Relaxed structures from a DFT study of Hf(MeCp)2Me(OMe) adsorbed on hydroxylated monoclinic HfO2(-111), with 2.3 terminal OH and 2.3 bridging OH per nm²

They can include metastable forms and reference structures, such as a clean host or a free molecule. Learned potentials proposed many of the starting structures, and made any amorphous part.

A slab (C14H32Hf37O79), relaxed in r2SCAN+rVV10 with the first 45 atoms held:
162
Lattice="11.8704 0 0 -4.9449 11.0328 0 0 0 35" pbc="T T F"
H 5.751 0.775 5.004
H 0.148 4.439 5
H 6.411 8.122 5.001
O 6.536 0.742 5.556
O 0.933 4.409 5.553
O 7.196 8.091 5.554
H 7.313 2.317 5.789
H 1.708 5.995 5.787
H -3.897 9.674 5.787
O 7.827 3.063 6.194
O 2.221 6.74 6.193
O -3.384 10.418 6.194
O 10.59 0.437 6.717
O 4.985 4.115 6.717
O -0.62 7.793 6.717
O 4.18 0.523 6.891
O -1.425 4.201 6.891
O 4.84 7.878 6.891
O 1.743 1.992 7.309
Hf 9.5 2.307 7.263
O 8.008 5.67 7.308
Hf 3.895 5.984 7.263
O 2.403 9.348 7.307
Hf -1.71 9.662 7.263
Hf 6.26 0.164 7.485
O 8.253 0.694 7.528
Hf 3.756 2.563 7.468
Hf 0.655 3.841 7.484
O 2.648 4.372 7.528
Hf -1.849 6.241 7.467
Hf 6.92 7.519 7.484
O -2.957 8.05 7.527
Hf 4.416 9.918 7.467
Hf 0.508 0.409 7.787
Hf 6.774 4.087 7.787
Hf 1.168 7.764 7.787
O 5.817 2.115 8.188
O 0.213 5.793 8.187
O 6.478 9.47 8.187
O -0.555 2.245 8.378
O 5.71 5.923 8.378
O 0.104 9.6 8.378
O 8.502 3.201 8.729
O 2.897 6.879 8.728
O -2.708 10.556 8.728
O 3.696 2.756 9.434
O -1.909 6.431 9.433
O 4.358 10.124 9.433
O 6.614 0.15 9.789
O 1.002 3.822 9.797
O 7.273 7.501 9.784
O 0.203 0.306 9.947
O 6.471 3.974 9.937
O 0.862 7.65 9.934
Hf 5.495 1.976 10.292
Hf -0.116 5.65 10.293
Hf 6.152 9.334 10.292
Hf 5.995 5.951 10.54
Hf 0.39 9.628 10.54
O 4.228 0.412 10.626
Hf -0.272 2.282 10.613
O -1.379 4.087 10.633
O 4.884 7.766 10.607
O 9.628 1.679 10.701
O 4.015 5.357 10.669
Hf 2.908 7.171 10.744
O -1.588 9.036 10.665
Hf -2.703 10.854 10.747
Hf 8.522 3.494 10.759
Hf 8.36 0.11 10.985
Hf 2.752 3.791 10.978
Hf -2.848 7.476 10.974
O 2.429 9.142 11.342
O 1.773 1.793 11.361
O 8.033 5.465 11.351
O 7.244 1.956 11.512
O 1.626 5.627 11.51
O -3.977 9.312 11.494
O 4.558 3.016 11.828
O -1.045 6.684 11.841
O 5.2 10.345 11.845
O 5.981 6.212 12.57
O 0.372 9.855 12.571
O -0.264 2.543 12.657
O 3.201 7.197 12.907
O -2.413 10.871 12.915
O 8.814 3.542 12.969
O 2.429 3.655 13.074
O -3.187 7.354 13.051
O 3.052 10.981 13.077
Hf 1.456 1.672 13.512
Hf 7.728 5.362 13.494
Hf 2.133 9.02 13.497
O 5.596 1.379 13.705
O 6.26 8.733 13.75
Hf 7.609 1.915 13.775
Hf 4.497 3.203 13.783
O -0.015 5.063 13.818
Hf 1.981 5.6 13.768
Hf -1.107 6.905 13.801
Hf -3.62 9.273 13.789
Hf 5.139 10.55 13.806
O 0.245 0.079 14.015
O 6.505 3.759 14.016
Hf 5.004 7.139 14.037
O 0.914 7.439 14.017
Hf -0.601 10.822 14.012
Hf -1.299 3.5 14.225
O 9.646 1.5 14.318
O 4.065 5.242 14.392
O -1.547 8.925 14.411
O 3.284 1.657 14.542
O -2.368 5.428 14.529
O 3.915 8.998 14.572
O 6.677 6.38 15.105
O 1.079 10.06 15.094
O 0.522 2.692 15.209
H 1.081 3.498 15.435
H 7.2 7.134 15.49
H 1.637 10.775 15.478
O 7.353 1.413 15.745
O 1.791 4.962 15.704
O -3.882 8.664 15.724
H 8.247 3.725 16.031
H 2.663 4.868 16.099
H 6.564 1.713 16.203
H -3.061 8.596 16.219
H 6.675 10.889 16.22
O 10.296 3.499 16.351
H -1.069 5.905 16.568
H 9.241 1.073 16.725
H 2.178 1.291 16.79
C 8.999 3.877 16.808
H 0.446 6.704 17.008
H 2.615 2.949 17.148
H 8.977 4.931 17.09
C 11.251 0.21 17.172
C 10.019 0.844 17.439
C -0.472 6.276 17.407
C 2.049 2.091 17.522
H 8.697 3.256 17.653
Hf -0.144 2.63 17.78
H -2.888 10.439 17.771
H -1.044 7.068 17.898
H 2.027 4.975 18.243
C 0.117 0.107 18.382
C -0.169 5.18 18.377
H 2.53 1.775 18.452
C -3.583 10.355 18.606
C 1.103 4.675 18.705
H -3.84 9.297 18.715
C 10.011 1.206 18.802
C -1.105 4.506 19.212
H 9.702 4.685 19.242
H 9.208 1.702 19.327
C 11.232 0.753 19.379
H -3.067 10.674 19.513
C 0.967 3.724 19.75
C -0.398 3.647 20.079
H 1.771 3.176 20.216
H -0.349 0.835 20.415
H -0.837 3.037 20.851

A slab (C14H32Hf37O79), relaxed in r2SCAN+rVV10 with the first 45 atoms held:
162
Lattice="11.8704 0 0 -4.9449 11.0328 0 0 0 35" pbc="T T F"
H 5.751 0.775 5.004
H 0.148 4.439 5
H 6.411 8.122 5.001
O 6.536 0.742 5.556
O 0.933 4.409 5.553
O 7.196 8.091 5.554
H 7.313 2.317 5.789
H 1.708 5.995 5.787
H -3.897 9.674 5.787
O 7.827 3.063 6.194
O 2.221 6.74 6.193
O -3.384 10.418 6.194
O 10.59 0.437 6.717
O 4.985 4.115 6.717
O -0.62 7.793 6.717
O 4.18 0.523 6.891
O -1.425 4.201 6.891
O 4.84 7.878 6.891
O 1.743 1.992 7.309
Hf 9.5 2.307 7.263
O 8.008 5.67 7.308
Hf 3.895 5.984 7.263
O 2.403 9.348 7.307
Hf -1.71 9.662 7.263
Hf 6.26 0.164 7.485
O 8.253 0.694 7.528
Hf 3.756 2.563 7.468
Hf 0.655 3.841 7.484
O 2.648 4.372 7.528
Hf -1.849 6.241 7.467
Hf 6.92 7.519 7.484
O -2.957 8.05 7.527
Hf 4.416 9.918 7.467
Hf 0.508 0.409 7.787
Hf 6.774 4.087 7.787
Hf 1.168 7.764 7.787
O 5.817 2.115 8.188
O 0.213 5.793 8.187
O 6.478 9.47 8.187
O -0.555 2.245 8.378
O 5.71 5.923 8.378
O 0.104 9.6 8.378
O 8.502 3.201 8.729
O 2.897 6.879 8.728
O -2.708 10.556 8.728
O 3.697 2.759 9.435
O -1.909 6.428 9.433
O 4.359 10.124 9.432
O 6.612 0.152 9.788
O 1.004 3.823 9.799
O 7.273 7.5 9.783
O 0.205 0.307 9.946
O 6.47 3.975 9.936
O 0.863 7.65 9.934
Hf 5.493 1.978 10.296
Hf -0.115 5.651 10.293
Hf 6.153 9.333 10.291
Hf 5.994 5.951 10.539
Hf 0.39 9.629 10.54
O 4.226 0.414 10.626
Hf -0.27 2.283 10.613
O -1.375 4.087 10.638
O 4.884 7.768 10.605
O 9.631 1.679 10.698
O 4.015 5.36 10.671
Hf 2.908 7.176 10.744
O -1.589 9.037 10.663
Hf -2.703 10.854 10.747
Hf 8.524 3.494 10.758
Hf 8.361 0.112 10.98
Hf 2.755 3.792 10.981
Hf -2.848 7.476 10.973
O 2.428 9.146 11.341
O 1.772 1.795 11.364
O 8.033 5.464 11.35
O 7.248 1.958 11.507
O 1.628 5.629 11.511
O -3.978 9.312 11.493
O 4.556 3.023 11.832
O -1.046 6.685 11.84
O 5.206 10.35 11.842
O 5.982 6.22 12.568
O 0.368 9.851 12.566
O -0.268 2.533 12.664
O 3.202 7.206 12.908
O -2.421 10.871 12.915
O 8.817 3.534 12.968
O -3.19 7.354 13.05
O 2.429 3.653 13.08
O 3.061 10.987 13.067
Hf 1.46 1.671 13.513
Hf 7.727 5.361 13.49
Hf 2.125 9.032 13.503
O 5.593 1.373 13.66
Hf 7.593 1.912 13.774
Hf 4.501 3.197 13.793
O -0.013 5.064 13.813
Hf 1.986 5.608 13.758
Hf -1.108 6.906 13.8
O 6.258 8.739 13.751
Hf -3.62 9.273 13.787
Hf 5.14 10.553 13.802
O 0.242 0.085 14.03
O 6.505 3.761 14.002
Hf 5.003 7.142 14.035
O 0.913 7.441 14.01
Hf -0.599 10.823 14.014
Hf -1.296 3.507 14.216
O 9.629 1.508 14.361
O 4.065 5.245 14.387
O -1.552 8.922 14.403
O 3.286 1.648 14.544
O -2.371 5.426 14.527
O 3.916 9.009 14.573
O 6.679 6.382 15.102
O 1.06 10.06 15.084
O 0.544 2.71 15.221
H 1.103 3.522 15.415
H 7.202 7.134 15.488
H 1.561 10.836 15.469
O 7.175 1.313 15.696
O 1.787 5.003 15.702
O -3.875 8.673 15.729
H 8.262 3.587 15.984
H 2.656 4.906 16.102
H -3.05 8.604 16.217
O -1.553 3.513 16.345
H -4.83 10.939 16.282
H 7.844 1.288 16.38
H 9.608 1.032 16.573
H -1.359 6.086 16.689
H 0.342 6.6 16.731
H 2.369 1.528 16.836
C 8.993 3.802 16.771
H 8.876 4.856 17.03
C 11.565 0.267 17.207
H 2.722 3.201 17.208
C -0.531 6.375 17.344
C 10.289 0.834 17.384
C 2.174 2.322 17.558
H 8.717 3.184 17.629
Hf -0.048 2.747 17.767
H -0.827 7.288 17.87
H -2.602 10.655 17.925
H 1.992 5.183 18.258
C -0.214 5.295 18.328
C 0.358 0.245 18.458
H 2.637 2.031 18.506
C 10.166 1.23 18.735
C 1.068 4.852 18.701
C -3.304 10.583 18.756
H -3.502 9.522 18.932
C -1.145 4.598 19.149
H 9.656 4.731 19.144
H 9.305 1.685 19.202
C 11.375 0.864 19.391
H -2.819 10.987 19.646
C 0.942 3.912 19.757
C -0.428 3.782 20.049
H 1.754 3.403 20.252
H -0.276 0.989 20.441
H -0.864 3.163 20.816

A slab (C14H32Hf37O79), relaxed in r2SCAN+rVV10 with the first 45 atoms held:
162
Lattice="11.8704 0 0 -4.9449 11.0328 0 0 0 35" pbc="T T F"
H 5.751 0.775 5.004
H 0.148 4.439 5
H 6.411 8.122 5.001
O 6.536 0.742 5.556
O 0.933 4.409 5.553
O 7.196 8.091 5.554
H 7.313 2.317 5.789
H 1.708 5.995 5.787
H -3.897 9.674 5.787
O 7.827 3.063 6.194
O 2.221 6.74 6.193
O -3.384 10.418 6.194
O 10.59 0.437 6.717
O 4.985 4.115 6.717
O -0.62 7.793 6.717
O 4.18 0.523 6.891
O -1.425 4.201 6.891
O 4.84 7.878 6.891
O 1.743 1.992 7.309
Hf 9.5 2.307 7.263
O 8.008 5.67 7.308
Hf 3.895 5.984 7.263
O 2.403 9.348 7.307
Hf -1.71 9.662 7.263
Hf 6.26 0.164 7.485
O 8.253 0.694 7.528
Hf 3.756 2.563 7.468
Hf 0.655 3.841 7.484
O 2.648 4.372 7.528
Hf -1.849 6.241 7.467
Hf 6.92 7.519 7.484
O -2.957 8.05 7.527
Hf 4.416 9.918 7.467
Hf 0.508 0.409 7.787
Hf 6.774 4.087 7.787
Hf 1.168 7.764 7.787
O 5.817 2.115 8.188
O 0.213 5.793 8.187
O 6.478 9.47 8.187
O -0.555 2.245 8.378
O 5.71 5.923 8.378
O 0.104 9.6 8.378
O 8.502 3.201 8.729
O 2.897 6.879 8.728
O -2.708 10.556 8.728
O 3.699 2.767 9.435
O -1.906 6.441 9.433
O 4.359 10.12 9.432
O 6.614 0.15 9.787
O 1.005 3.827 9.796
O 7.275 7.503 9.785
O 0.204 0.306 9.946
O 6.471 3.975 9.939
O 0.863 7.652 9.936
Hf 5.491 1.978 10.293
Hf -0.113 5.653 10.293
Hf 6.155 9.334 10.292
Hf 5.995 5.955 10.538
Hf 0.39 9.632 10.543
O 4.225 0.415 10.614
Hf -0.274 2.287 10.602
O -1.382 4.091 10.613
O 4.884 7.768 10.607
O 9.625 1.678 10.692
O 4.018 5.359 10.675
Hf 2.906 7.173 10.748
O -1.586 9.039 10.674
Hf -2.703 10.856 10.749
Hf 8.523 3.494 10.757
Hf 8.363 0.109 10.978
Hf 2.754 3.797 10.983
Hf -2.846 7.479 10.979
O 8.035 5.468 11.348
O 2.427 9.144 11.347
O 1.769 1.801 11.355
O 7.239 1.953 11.509
O 1.626 5.631 11.512
O -3.977 9.312 11.498
O 4.554 3.006 11.842
O -1.048 6.678 11.845
O 5.208 10.346 11.845
O -0.288 2.56 12.637
O 5.984 6.222 12.568
O 0.379 9.889 12.572
O 3.205 7.201 12.916
O -2.405 10.877 12.913
O 8.82 3.53 12.954
O 2.435 3.667 13.081
O -3.186 7.359 13.06
O 3.075 10.996 13.066
Hf 1.455 1.688 13.497
Hf 7.73 5.358 13.481
Hf 2.13 9.037 13.505
O 5.6 1.392 13.739
Hf 7.598 1.92 13.755
Hf 4.496 3.205 13.803
O -0.008 5.076 13.845
Hf 1.986 5.605 13.79
Hf -1.107 6.906 13.805
O 6.262 8.743 13.768
Hf -3.617 9.286 13.793
Hf 5.152 10.562 13.806
O 0.245 0.089 13.998
O 6.511 3.766 14.009
Hf 5.006 7.143 14.034
O 0.912 7.452 13.993
Hf -0.601 10.828 14.03
Hf -1.288 3.494 14.233
O 9.655 1.529 14.369
O 4.075 5.246 14.405
O -1.547 8.932 14.412
O -2.366 5.404 14.505
O 3.269 1.663 14.564
O 3.917 9.013 14.577
O 0.497 2.688 15.105
O 6.69 6.385 15.104
O 1.073 10.063 15.096
H 1.022 3.412 15.517
H 7.209 7.143 15.479
H 1.603 10.819 15.474
O 7.357 1.27 15.698
O -3.869 8.689 15.743
O 1.804 5.061 15.755
H 8.245 1.137 16.045
H 2.681 5.003 16.148
H 8.067 3.529 16.165
H -3.03 8.643 16.213
H 11.175 0.547 16.297
H -0.002 6.342 16.31
O 10.134 3.59 16.508
H 8.71 5.12 16.633
H -1.741 6.654 16.653
H 4.916 10.448 16.728
C 8.797 4.049 16.793
C -0.726 6.684 17.056
C 5.815 10.957 17.097
H -0.483 7.726 17.285
H 6.556 10.189 17.315
H 1.819 3.285 17.403
H 1.288 1.602 17.45
H 8.512 3.821 17.825
H 8.375 1.509 17.913
C 1.263 2.553 17.99
C 10.43 0.741 18.305
H 1.551 5.383 18.333
C -0.609 5.842 18.284
Hf -0.83 3.256 18.39
C 9.241 1.461 18.556
C 0.589 5.321 18.814
H 1.813 2.416 18.928
H 9.185 5.79 19.091
C -1.645 5.521 19.2
C 11.278 0.944 19.425
H 0.395 0.525 19.537
C 9.359 2.121 19.802
C 0.309 4.716 20.065
C 10.623 1.78 20.349
H 8.599 2.726 20.271
C -1.073 4.854 20.309
H 1.025 4.226 20.707
H -1.606 4.505 21.178
H -0.856 2.103 21.301

A slab (C14H32Hf37O79), relaxed in r2SCAN+rVV10 with the first 45 atoms held:
162
Lattice="11.8704 0 0 -4.9449 11.0328 0 0 0 35" pbc="T T F"
H 5.751 0.775 5.004
H 0.148 4.439 5
H 6.411 8.122 5.001
O 6.536 0.742 5.556
O 0.933 4.409 5.553
O 7.196 8.091 5.554
H 7.313 2.317 5.789
H 1.708 5.995 5.787
H -3.897 9.674 5.787
O 7.827 3.063 6.194
O 2.221 6.74 6.193
O -3.384 10.418 6.194
O 10.59 0.437 6.717
O 4.985 4.115 6.717
O -0.62 7.793 6.717
O 4.18 0.523 6.891
O -1.425 4.201 6.891
O 4.84 7.878 6.891
O 1.743 1.992 7.309
Hf 9.5 2.307 7.263
O 8.008 5.67 7.308
Hf 3.895 5.984 7.263
O 2.403 9.348 7.307
Hf -1.71 9.662 7.263
Hf 6.26 0.164 7.485
O 8.253 0.694 7.528
Hf 3.756 2.563 7.468
Hf 0.655 3.841 7.484
O 2.648 4.372 7.528
Hf -1.849 6.241 7.467
Hf 6.92 7.519 7.484
O -2.957 8.05 7.527
Hf 4.416 9.918 7.467
Hf 0.508 0.409 7.787
Hf 6.774 4.087 7.787
Hf 1.168 7.764 7.787
O 5.817 2.115 8.188
O 0.213 5.793 8.187
O 6.478 9.47 8.187
O -0.555 2.245 8.378
O 5.71 5.923 8.378
O 0.104 9.6 8.378
O 8.502 3.201 8.729
O 2.897 6.879 8.728
O -2.708 10.556 8.728
O 3.695 2.763 9.433
O -1.906 6.44 9.435
O 4.356 10.113 9.433
O 6.611 0.144 9.785
O 1.007 3.825 9.79
O 7.271 7.505 9.792
O 0.203 0.295 9.936
O 6.469 3.981 9.941
O 0.866 7.654 9.937
Hf 5.49 1.977 10.293
Hf -0.113 5.655 10.297
Hf 6.152 9.33 10.294
Hf -0.269 2.273 10.545
Hf 0.39 9.629 10.544
O 4.224 0.41 10.62
O -1.377 4.09 10.629
Hf 5.994 5.958 10.579
O 4.885 7.768 10.624
O 9.623 1.682 10.666
Hf 8.509 3.497 10.748
O 4.021 5.356 10.684
O -1.589 9.037 10.67
Hf 2.914 7.171 10.754
Hf -2.701 10.847 10.751
Hf 8.36 0.123 10.976
Hf 2.754 3.791 10.984
Hf -2.852 7.475 10.985
O 1.768 1.785 11.352
O 8.038 5.475 11.351
O 2.428 9.144 11.357
O 7.232 1.958 11.494
O 1.641 5.634 11.506
O -3.98 9.305 11.515
O 4.546 2.998 11.839
O -1.048 6.699 11.838
O 5.216 10.364 11.84
O -0.292 2.495 12.577
O 5.982 6.216 12.614
O 0.371 9.877 12.579
O 8.802 3.516 12.916
O -2.41 10.871 12.927
O 3.212 7.21 12.958
O 8.021 0.002 13.058
O 2.4 3.631 13.074
O -3.169 7.338 13.082
Hf 1.468 1.672 13.511
Hf 7.731 5.355 13.497
Hf 2.128 9.04 13.501
O 5.597 1.373 13.745
O -0.011 5.056 13.683
Hf 7.584 1.927 13.802
Hf 4.489 3.197 13.799
Hf 1.996 5.589 13.79
Hf -1.102 6.878 13.801
O 6.248 8.745 13.798
Hf -3.624 9.272 13.814
Hf 5.154 10.59 13.797
O 0.248 0.087 14.028
Hf -1.259 3.469 14.021
O 6.507 3.761 14.013
O 0.908 7.441 14.023
Hf -0.604 10.812 14.039
Hf 4.989 7.165 14.137
O 4.055 5.179 14.337
O 9.653 1.571 14.421
O -1.549 8.918 14.424
O 3.907 9.1 14.536
O 3.259 1.651 14.586
O -2.326 5.334 14.569
O 0.412 2.72 15.1
O 6.779 6.37 15.082
O 1.077 10.059 15.111
H 0.922 3.495 15.466
H 7.281 7.126 15.486
H 1.594 10.816 15.496
O 7.306 1.34 15.745
O 1.64 5.028 15.705
O -3.878 8.677 15.764
H 3.355 7.201 16.13
H 8.128 1.29 16.24
H -3.043 8.63 16.24
H 4.885 6.216 16.345
H 2.319 4.973 16.393
C 4.304 7.085 16.656
H 4.876 8.013 16.682
H 6.48 4.63 16.852
H 3.346 2.83 17.005
H 1.219 7.478 17.088
H 5.861 3.314 17.865
C 6.48 4.211 17.861
H 0.366 5.001 17.885
C 3.049 3.193 17.995
H 6.748 7.132 18.013
H 7.505 3.893 18.072
O 3.142 4.588 18.056
C 1.552 7.493 18.117
H 2.017 2.87 18.167
H 2.813 9.33 18.191
H 3.695 2.721 18.744
Hf 3.732 6.316 18.716
C 2.401 8.473 18.703
C 6.243 6.612 18.816
C 6.028 5.213 18.874
C 0.316 5.366 18.912
H -0.72 5.647 19.121
C 1.219 6.538 19.098
H 0.578 4.549 19.585
C 5.687 7.209 19.971
C 2.605 8.119 20.048
C 5.327 4.953 20.079
H 5.699 8.262 20.209
C 1.912 6.899 20.286
H 4.993 3.98 20.411
C 5.115 6.178 20.757
H 3.202 8.658 20.767
H 1.856 6.371 21.228
H 4.615 6.302 21.705

The free adsorbate (C14H20HfO), relaxed in r2SCAN+rVV10:
36
C14H20HfO
Hf -0.15 0.036 0.099
C -0.905 2.043 1.404
C 0.144 2.514 0.574
C 0.014 3.491 -0.546
C 1.332 1.882 1.009
C 1.026 1.042 2.106
C -0.36 1.145 2.353
H -1.946 2.315 1.311
H 0.837 3.389 -1.254
H 0.023 4.518 -0.17
H -0.918 3.336 -1.091
H 2.307 2.017 0.569
H 1.728 0.425 2.647
H -0.909 0.627 3.123
C -0.56 -2.36 -0.656
C 0.451 -2.451 0.337
C 1.819 -3.019 0.16
C -0.121 -2.014 1.552
C -1.478 -1.666 1.315
C -1.748 -1.903 -0.051
H -0.428 -2.595 -1.703
H 1.796 -4.103 0.3
H 2.52 -2.607 0.886
H 2.209 -2.82 -0.838
H 0.389 -1.967 2.503
H -2.185 -1.311 2.049
H -2.684 -1.709 -0.552
C 1.722 -0.1 -1.148
H 1.6 -0.83 -1.954
H 1.904 0.872 -1.619
H 2.634 -0.365 -0.604
C -2.038 0.42 -2.455
O -1.257 0.714 -1.341
H -1.627 0.914 -3.343
H -3.064 0.779 -2.314
H -2.078 -0.658 -2.659
